Relaxed surfaces of ScCrO3 (R3c)

Miller indices refer to the conventional cell with roughly a = 5.2 Å, c = 13.8 Å. A slab's termination, or an adsorbate's site, needn't be the most stable one. Unless it was free, the lattice is the bulk crystal's, which may come from another functional.

A (11-20) slab with H2O added as an adsorbate (12 Cr, 2 H, 37 O and 12 Sc atoms), relaxed in r2SCAN with the first 20 atoms held:
63
Lattice="-4.8789 7.4813 0 -6.0215 -7.4813 0 0 0 22.1315" pbc="T T F"
O -4.922 -3.384 6.547
O -6.177 0.136 6.501
O -0.725 0.137 6.5
O -4.349 4.098 6.546
O -8.407 1.849 6.574
O -2.957 1.849 6.573
Sc -5.564 -5.558 7.181
Sc -5.095 -1.487 7.243
Sc -4.991 1.922 7.182
Sc -4.524 5.994 7.243
Cr -3.25 -3.847 7.308
Cr -7.91 0.215 7.299
Cr -2.459 0.216 7.298
Cr -2.679 3.635 7.307
O -8.412 -1.86 7.653
O -2.962 -1.859 7.652
O -6.965 -4.495 8.275
O -9.775 0.305 8.26
O -4.324 0.305 8.26
O -6.394 2.985 8.274
O -4.186 -4.45 8.846
O -3.641 3.006 8.802
O -7.211 0.315 9.039
O -1.755 0.317 9.041
O -5.749 -1.929 9.114
O -5.208 5.555 9.088
Sc -7.853 -1.609 9.687
Sc -2.419 -1.581 9.694
Cr -5.191 3.666 9.735
Cr -5.734 -3.814 9.809
Cr -5.441 -0.065 9.861
Sc -2.13 2.15 9.892
Cr -4.861 7.397 9.881
Sc -7.597 2.125 9.968
O -6.044 -5.68 10.533
O -5.518 1.815 10.506
O -7.498 -3.423 10.612
O -6.982 4.067 10.596
O -9.327 -0.737 10.81
O -3.885 -0.702 10.849
O -4.072 4.042 11.328
O -1.178 -0.758 11.354
O -6.658 -0.727 11.358
O -4.738 -3.43 11.578
O -2.791 1.86 11.82
O -8.107 1.842 11.991
Cr -8.25 -3.689 12.326
Cr -8.379 -0.182 12.341
Sc -4.845 2.225 12.348
Sc -5.38 -5.328 12.404
Sc -5.054 -1.514 12.39
Cr -2.777 -0.036 12.415
Cr -7.633 3.937 12.369
Sc -4.678 5.594 12.455
O -8.632 -1.98 13.029
O -3.107 -1.868 13.056
O -4.571 0.375 13.131
O -5.876 3.839 13.128
O -10.06 0.237 13.151
O -6.843 -4.352 13.321
H -0.714 0.319 13.908
H -1.562 1.587 13.929
O -1.663 0.599 14.002

A (11-20) slab with H2O added as an adsorbate (12 Cr, 2 H, 37 O and 12 Sc atoms), relaxed in r2SCAN with the first 20 atoms held:
63
Lattice="-4.8789 7.4813 0 -6.0215 -7.4813 0 0 0 22.1315" pbc="T T F"
O -4.922 -3.384 6.547
O -6.177 0.136 6.501
O -0.725 0.137 6.5
O -4.349 4.098 6.546
O -8.407 1.849 6.574
O -2.957 1.849 6.573
Sc -5.564 -5.558 7.181
Sc -5.095 -1.487 7.243
Sc -4.991 1.922 7.182
Sc -4.524 5.994 7.243
Cr -3.25 -3.847 7.308
Cr -7.91 0.215 7.299
Cr -2.459 0.216 7.298
Cr -2.679 3.635 7.307
O -8.412 -1.86 7.653
O -2.962 -1.859 7.652
O -6.965 -4.495 8.275
O -9.775 0.305 8.26
O -4.324 0.305 8.26
O -6.394 2.985 8.274
O -3.64 3.012 8.811
O -4.183 -4.441 8.857
O -7.206 0.311 9.041
O -1.742 0.311 9.029
O -5.739 -1.935 9.122
O -5.207 5.547 9.084
Sc -7.838 -1.606 9.689
Sc -2.414 -1.599 9.669
Cr -5.201 3.662 9.737
Cr -5.719 -3.806 9.843
Cr -5.441 -0.079 9.884
Sc -2.113 2.142 9.866
Cr -4.853 7.389 9.873
Sc -7.608 2.112 9.977
O -6.036 -5.684 10.542
O -5.529 1.813 10.516
O -7.509 -3.43 10.615
O -6.994 4.059 10.6
O -9.317 -0.738 10.794
O -3.861 -0.689 10.803
O -1.18 -0.739 11.325
O -6.651 -0.738 11.38
O -4.116 4.058 11.352
O -4.763 -3.437 11.637
O -2.758 1.882 11.817
O -8.155 1.823 11.992
Cr -8.363 -3.672 12.271
Cr -8.392 -0.218 12.345
Cr -2.845 -0.046 12.262
Sc -5.389 -5.395 12.414
Sc -4.87 2.243 12.353
Cr -7.667 3.957 12.369
Sc -4.757 5.637 12.511
Sc -5.122 -1.525 12.6
O -8.728 -2.011 13.033
O -3.025 -1.807 13.006
O -10.089 0.212 13.117
O -4.507 0.421 13.117
O -5.914 3.822 13.152
O -6.906 -4.319 13.378
H -6.57 -3.534 13.912
O -5.869 -2.169 14.301
H -5.789 -1.877 15.21

A (11-20) slab with H2O added as an adsorbate (12 Cr, 2 H, 37 O and 12 Sc atoms), relaxed in r2SCAN with the first 20 atoms held:
63
Lattice="-4.8789 7.4813 0 -6.0215 -7.4813 0 0 0 22.1315" pbc="T T F"
O -4.922 -3.384 6.547
O -6.177 0.136 6.501
O -0.725 0.137 6.5
O -4.349 4.098 6.546
O -8.407 1.849 6.574
O -2.957 1.849 6.573
Sc -5.564 -5.558 7.181
Sc -5.095 -1.487 7.243
Sc -4.991 1.922 7.182
Sc -4.524 5.994 7.243
Cr -3.25 -3.847 7.308
Cr -7.91 0.215 7.299
Cr -2.459 0.216 7.298
Cr -2.679 3.635 7.307
O -8.412 -1.86 7.653
O -2.962 -1.859 7.652
O -6.965 -4.495 8.275
O -9.775 0.305 8.26
O -4.324 0.305 8.26
O -6.394 2.985 8.274
O -4.204 -4.468 8.814
O -3.607 3.032 8.844
O -7.214 0.318 9.042
O -1.763 0.318 9.04
O -5.78 -1.936 9.087
O -5.184 5.558 9.109
Sc -7.852 -1.609 9.655
Sc -2.393 -1.638 9.692
Cr -5.754 -3.84 9.766
Cr -5.163 3.672 9.799
Cr -5.44 -0.093 9.866
Sc -7.565 2.17 9.899
Cr -4.879 7.443 9.866
Sc -2.121 2.128 9.962
O -5.454 1.792 10.513
O -6.07 -5.657 10.565
O -7.557 -3.414 10.594
O -6.902 4.063 10.66
O -9.361 -0.759 10.819
O -3.897 -0.766 10.795
O -6.659 -0.762 11.343
O -1.228 -0.718 11.346
O -4.647 -3.454 11.371
O -4.181 4.041 11.545
O -8.133 1.804 11.823
O -2.707 1.847 11.976
Cr -2.944 -0.181 12.309
Cr -8.342 -0.088 12.279
Cr -8.241 -3.529 12.351
Sc -4.779 2.097 12.357
Cr -7.816 3.771 12.392
Sc -4.574 5.9 12.384
Sc -5.355 -5.194 12.535
Sc -5.271 -1.834 12.463
O -3.21 -1.928 13.034
O -6.533 -3.589 13.136
O -8.621 -1.856 13.051
O -10.055 0.322 13.082
O -4.638 0.256 13.102
O -6.075 3.414 13.407
O -3.942 -4.391 13.941
H -6.436 3.186 14.271
H -4.242 -3.714 14.554

A (11-20) slab with H2O added as an adsorbate (12 Cr, 2 H, 37 O and 12 Sc atoms), relaxed in r2SCAN with the first 20 atoms held:
63
Lattice="-4.8789 7.4813 0 -6.0215 -7.4813 0 0 0 22.1315" pbc="T T F"
O -4.922 -3.384 6.547
O -6.177 0.136 6.501
O -0.725 0.137 6.5
O -4.349 4.098 6.546
O -8.407 1.849 6.574
O -2.957 1.849 6.573
Sc -5.564 -5.558 7.181
Sc -5.095 -1.487 7.243
Sc -4.991 1.922 7.182
Sc -4.524 5.994 7.243
Cr -3.25 -3.847 7.308
Cr -7.91 0.215 7.299
Cr -2.459 0.216 7.298
Cr -2.679 3.635 7.307
O -8.412 -1.86 7.653
O -2.962 -1.859 7.652
O -6.965 -4.495 8.275
O -9.775 0.305 8.26
O -4.324 0.305 8.26
O -6.394 2.985 8.274
O -4.179 -4.449 8.845
O -3.634 3.011 8.812
O -7.213 0.318 9.04
O -1.763 0.318 9.041
O -5.754 -1.923 9.109
O -5.21 5.545 9.086
Sc -7.844 -1.636 9.692
Sc -2.402 -1.609 9.655
Cr -5.735 -3.809 9.799
Cr -5.183 3.641 9.765
Cr -5.45 -0.038 9.867
Sc -2.115 2.17 9.899
Cr -4.869 7.39 9.866
Sc -7.572 2.128 9.965
O -6.027 -5.689 10.514
O -5.499 1.825 10.565
O -6.986 4.067 10.593
O -7.475 -3.417 10.657
O -9.347 -0.763 10.792
O -3.911 -0.759 10.819
O -1.209 -0.763 11.343
O -6.678 -0.718 11.346
O -4.076 4.029 11.368
O -4.753 -3.439 11.546
O -2.687 1.804 11.821
O -8.158 1.848 11.978
Cr -8.397 -0.179 12.309
Cr -2.893 -0.088 12.28
Sc -5.355 -5.384 12.36
Cr -8.387 -3.708 12.389
Sc -5.147 -1.581 12.386
Cr -7.669 3.953 12.351
Sc -4.78 2.289 12.535
Sc -4.701 5.647 12.465
O -8.661 -1.926 13.033
O -3.172 -1.856 13.051
O -10.09 0.255 13.102
O -4.606 0.322 13.083
O -5.959 3.895 13.136
O -6.652 -4.069 13.401
O -3.368 3.094 13.939
H -7.01 -4.279 14.272
H -3.66 3.773 14.554

A (11-20) slab with NH3 added as an adsorbate (12 Cr, 3 H, 1 N, 36 O and 12 Sc atoms), relaxed in r2SCAN with the first 20 atoms held:
64
Lattice="-4.8789 7.4813 0 -6.0215 -7.4813 0 0 0 22.1315" pbc="T T F"
O -4.922 -3.384 6.547
O -6.177 0.136 6.501
O -0.725 0.137 6.5
O -4.349 4.098 6.546
O -8.407 1.849 6.574
O -2.957 1.849 6.573
Sc -5.564 -5.558 7.181
Sc -5.095 -1.487 7.243
Sc -4.991 1.922 7.182
Sc -4.524 5.994 7.243
Cr -3.25 -3.847 7.308
Cr -7.91 0.215 7.299
Cr -2.459 0.216 7.298
Cr -2.679 3.635 7.307
O -8.412 -1.86 7.653
O -2.962 -1.859 7.652
O -6.965 -4.495 8.275
O -9.775 0.305 8.26
O -4.324 0.305 8.26
O -6.394 2.985 8.274
O -3.639 3.01 8.807
O -4.181 -4.445 8.853
O -7.213 0.312 9.042
O -1.752 0.314 9.037
O -5.746 -1.932 9.116
O -5.207 5.55 9.086
Sc -7.847 -1.619 9.685
Sc -2.407 -1.602 9.666
Cr -5.19 3.662 9.74
Cr -5.724 -3.815 9.831
Cr -5.444 -0.071 9.867
Sc -2.118 2.152 9.884
Cr -4.861 7.395 9.876
Sc -7.602 2.12 9.976
O -6.042 -5.685 10.533
O -5.519 1.814 10.512
O -7.499 -3.426 10.623
O -6.985 4.062 10.6
O -9.334 -0.758 10.803
O -3.877 -0.715 10.815
O -1.188 -0.753 11.346
O -4.084 4.039 11.347
O -6.65 -0.728 11.358
O -4.75 -3.431 11.606
O -2.762 1.845 11.824
O -8.125 1.844 11.995
Cr -8.257 -3.711 12.336
Cr -8.382 -0.182 12.325
Cr -2.858 -0.068 12.28
Sc -4.852 2.256 12.348
Sc -5.433 -5.379 12.436
Cr -7.657 3.943 12.364
Sc -5.129 -1.541 12.492
Sc -4.679 5.638 12.472
O -8.635 -1.989 13.044
O -3.105 -1.84 13.048
O -10.056 0.208 13.13
O -4.542 0.394 13.106
O -5.904 3.836 13.146
O -6.849 -4.344 13.337
H -6.319 -2.992 14.418
N -6.013 -2.01 14.537
H -6.847 -1.491 14.786
H -5.34 -1.922 15.287

A (11-20) slab with NH3 added as an adsorbate (12 Cr, 3 H, 1 N, 36 O and 12 Sc atoms), relaxed in r2SCAN with the first 20 atoms held:
64
Lattice="-4.8789 7.4813 0 -6.0215 -7.4813 0 0 0 22.1315" pbc="T T F"
O -4.922 -3.384 6.547
O -6.177 0.136 6.501
O -0.725 0.137 6.5
O -4.349 4.098 6.546
O -8.407 1.849 6.574
O -2.957 1.849 6.573
Sc -5.564 -5.558 7.181
Sc -5.095 -1.487 7.243
Sc -4.991 1.922 7.182
Sc -4.524 5.994 7.243
Cr -3.25 -3.847 7.308
Cr -7.91 0.215 7.299
Cr -2.459 0.216 7.298
Cr -2.679 3.635 7.307
O -8.412 -1.86 7.653
O -2.962 -1.859 7.652
O -6.965 -4.495 8.275
O -9.775 0.305 8.26
O -4.324 0.305 8.26
O -6.394 2.985 8.274
O -4.193 -4.472 8.815
O -3.619 3.007 8.816
O -7.22 0.332 9.048
O -5.772 -1.922 9.092
O -1.771 0.327 9.052
O -5.198 5.56 9.095
Cr -5.737 -3.815 9.746
Sc -7.873 -1.585 9.678
Sc -2.411 -1.612 9.688
Cr -5.167 3.668 9.75
Cr -5.45 -0.072 9.873
Sc -7.572 2.172 9.943
Cr -4.88 7.41 9.884
Sc -2.134 2.153 9.954
O -6.059 -5.661 10.537
O -5.469 1.815 10.526
O -7.501 -3.408 10.591
O -6.912 4.082 10.629
O -9.374 -0.758 10.827
O -3.909 -0.747 10.81
O -4.604 -3.455 11.376
O -6.685 -0.764 11.352
O -1.215 -0.746 11.369
O -4.039 4.029 11.372
O -8.111 1.831 11.915
O -2.662 1.883 11.987
Cr -8.188 -3.527 12.342
Cr -8.422 -0.121 12.32
Cr -2.947 -0.116 12.311
Sc -5.373 -5.213 12.381
Sc -5.244 -1.794 12.417
Sc -4.799 2.236 12.376
Cr -7.685 3.858 12.411
Sc -4.728 5.604 12.439
O -3.223 -1.872 13.048
O -8.727 -1.907 13.077
O -4.631 0.346 13.086
O -10.033 0.415 13.149
O -6.457 -3.589 13.156
O -5.876 3.826 13.177
N -3.539 -4.207 14.393
H -8.543 2.295 14.643
H -4.288 -3.668 14.817
H -7.536 3.585 14.799

A (11-20) slab with NH3 added as an adsorbate (12 Cr, 3 H, 1 N, 36 O and 12 Sc atoms), relaxed in r2SCAN with the first 20 atoms held:
64
Lattice="-4.8789 7.4813 0 -6.0215 -7.4813 0 0 0 22.1315" pbc="T T F"
O -4.922 -3.384 6.547
O -6.177 0.136 6.501
O -0.725 0.137 6.5
O -4.349 4.098 6.546
O -8.407 1.849 6.574
O -2.957 1.849 6.573
Sc -5.564 -5.558 7.181
Sc -5.095 -1.487 7.243
Sc -4.991 1.922 7.182
Sc -4.524 5.994 7.243
Cr -3.25 -3.847 7.308
Cr -7.91 0.215 7.299
Cr -2.459 0.216 7.298
Cr -2.679 3.635 7.307
O -8.412 -1.86 7.653
O -2.962 -1.859 7.652
O -6.965 -4.495 8.275
O -9.775 0.305 8.26
O -4.324 0.305 8.26
O -6.394 2.985 8.274
O -4.191 -4.477 8.821
O -3.638 3.009 8.813
O -1.737 0.334 9.026
O -5.746 -1.92 9.099
O -7.22 0.33 9.057
O -5.211 5.569 9.095
Sc -7.895 -1.566 9.707
Sc -2.445 -1.544 9.68
Cr -5.196 3.687 9.719
Cr -5.734 -3.814 9.758
Cr -5.439 -0.074 9.888
Sc -2.13 2.14 9.913
Cr -4.854 7.409 9.881
Sc -7.606 2.145 9.986
O -6.031 -5.677 10.537
O -7.501 -3.413 10.587
O -5.522 1.839 10.55
O -6.978 4.1 10.575
O -3.849 -0.571 10.807
O -9.347 -0.712 10.853
O -6.618 -0.805 11.343
O -4.667 -3.453 11.411
O -1.257 -0.722 11.393
O -4.056 4.061 11.353
O -2.662 1.877 11.906
O -8.077 1.91 12.03
Cr -8.224 -3.648 12.306
Cr -2.834 -3.424 12.321
Cr -2.936 -0.063 12.338
Sc -4.902 2.478 12.341
Sc -5.322 -5.363 12.395
Sc -4.618 5.789 12.439
Cr -8.195 -0.188 12.513
Sc -5.563 -2.031 12.609
O -8.659 -2.018 13.042
O -3.482 -1.819 13.081
O -5.951 4.027 13.114
O -6.512 -3.806 13.171
O -10.002 0.27 13.174
O -4.346 0.778 13.423
H -4.988 0.208 13.883
N -6.821 -0.411 14.04
H -6.658 0.451 14.556
H -7.309 -1 14.712

A (11-20) slab with NH3 added as an adsorbate (12 Cr, 3 H, 1 N, 36 O and 12 Sc atoms), relaxed in r2SCAN with the first 20 atoms held:
64
Lattice="-4.8789 7.4813 0 -6.0215 -7.4813 0 0 0 22.1315" pbc="T T F"
O -4.922 -3.384 6.547
O -6.177 0.136 6.501
O -0.725 0.137 6.5
O -4.349 4.098 6.546
O -8.407 1.849 6.574
O -2.957 1.849 6.573
Sc -5.564 -5.558 7.181
Sc -5.095 -1.487 7.243
Sc -4.991 1.922 7.182
Sc -4.524 5.994 7.243
Cr -3.25 -3.847 7.308
Cr -7.91 0.215 7.299
Cr -2.459 0.216 7.298
Cr -2.679 3.635 7.307
O -8.412 -1.86 7.653
O -2.962 -1.859 7.652
O -6.965 -4.495 8.275
O -9.775 0.305 8.26
O -4.324 0.305 8.26
O -6.394 2.985 8.274
O -4.196 -4.481 8.81
O -3.622 3.004 8.815
O -1.767 0.335 9.044
O -5.77 -1.912 9.096
O -7.221 0.337 9.052
O -5.2 5.565 9.095
Cr -5.739 -3.807 9.735
Sc -7.899 -1.561 9.705
Sc -2.422 -1.574 9.681
Cr -5.165 3.675 9.743
Cr -5.452 -0.069 9.882
Sc -2.13 2.156 9.945
Cr -4.871 7.411 9.883
Sc -7.591 2.158 9.957
O -6.055 -5.659 10.526
O -5.487 1.826 10.536
O -7.5 -3.399 10.58
O -6.929 4.082 10.58
O -3.911 -0.725 10.83
O -9.365 -0.716 10.853
O -4.598 -3.449 11.343
O -6.667 -0.757 11.366
O -1.241 -0.737 11.363
O -4.034 4.059 11.37
O -8.134 1.902 11.973
O -2.663 1.885 11.973
Cr -8.19 -3.539 12.326
Cr -2.969 -0.097 12.339
Cr -7.616 3.955 12.329
Sc -5.371 -5.259 12.369
Sc -5.271 -1.876 12.4
Cr -8.328 -0.095 12.443
Sc -4.798 2.291 12.368
Sc -4.652 5.734 12.424
O -6.44 -3.616 13.124
O -8.686 -1.928 13.086
O -3.262 -1.892 13.064
O -10.083 0.355 13.13
O -4.618 0.409 13.143
O -5.906 3.846 13.149
H -6.264 0.334 14.084
N -7.283 0.267 14.229
H -7.593 1.121 14.68
H -7.492 -0.505 14.854

A (11-20) slab (12 Cr, 36 O and 12 Sc atoms), relaxed in r2SCAN with the first 20 atoms held:
60
Lattice="-4.8789 7.4813 0 -6.0215 -7.4813 0 0 0 22.1315" pbc="T T F"
O -4.922 -3.384 6.547
O -6.177 0.136 6.501
O -0.725 0.137 6.5
O -4.349 4.098 6.546
O -8.407 1.849 6.574
O -2.957 1.849 6.573
Sc -5.564 -5.558 7.181
Sc -5.095 -1.487 7.243
Sc -4.991 1.922 7.182
Sc -4.524 5.994 7.243
Cr -3.25 -3.847 7.308
Cr -7.91 0.215 7.299
Cr -2.459 0.216 7.298
Cr -2.679 3.635 7.307
O -8.412 -1.86 7.653
O -2.962 -1.859 7.652
O -6.965 -4.495 8.275
O -9.775 0.305 8.26
O -4.324 0.305 8.26
O -6.394 2.985 8.274
O -4.192 -4.477 8.817
O -3.62 3.003 8.816
O -7.217 0.335 9.048
O -1.766 0.335 9.047
O -5.769 -1.918 9.094
O -5.198 5.563 9.093
Cr -5.735 -3.811 9.748
Sc -7.869 -1.585 9.678
Sc -2.42 -1.584 9.677
Cr -5.163 3.671 9.749
Cr -5.449 -0.07 9.884
Cr -4.878 7.411 9.883
Sc -7.584 2.156 9.955
Sc -2.134 2.156 9.957
O -6.055 -5.659 10.539
O -5.484 1.824 10.539
O -7.502 -3.406 10.584
O -6.931 4.076 10.584
O -9.357 -0.737 10.817
O -3.905 -0.735 10.815
O -4.61 -3.435 11.37
O -6.679 -0.755 11.358
O -1.229 -0.755 11.357
O -4.037 4.047 11.372
O -8.124 1.882 11.981
O -2.676 1.882 11.981
Cr -8.194 -3.523 12.333
Cr -8.413 -0.106 12.325
Cr -2.965 -0.105 12.325
Cr -7.624 3.956 12.334
Sc -5.379 -5.226 12.389
Sc -4.808 2.256 12.39
Sc -4.704 5.666 12.449
Sc -5.277 -1.82 12.452
O -6.46 -3.602 13.133
O -8.692 -1.891 13.061
O -3.244 -1.891 13.059
O -10.084 0.358 13.087
O -4.635 0.359 13.086
O -5.892 3.877 13.132
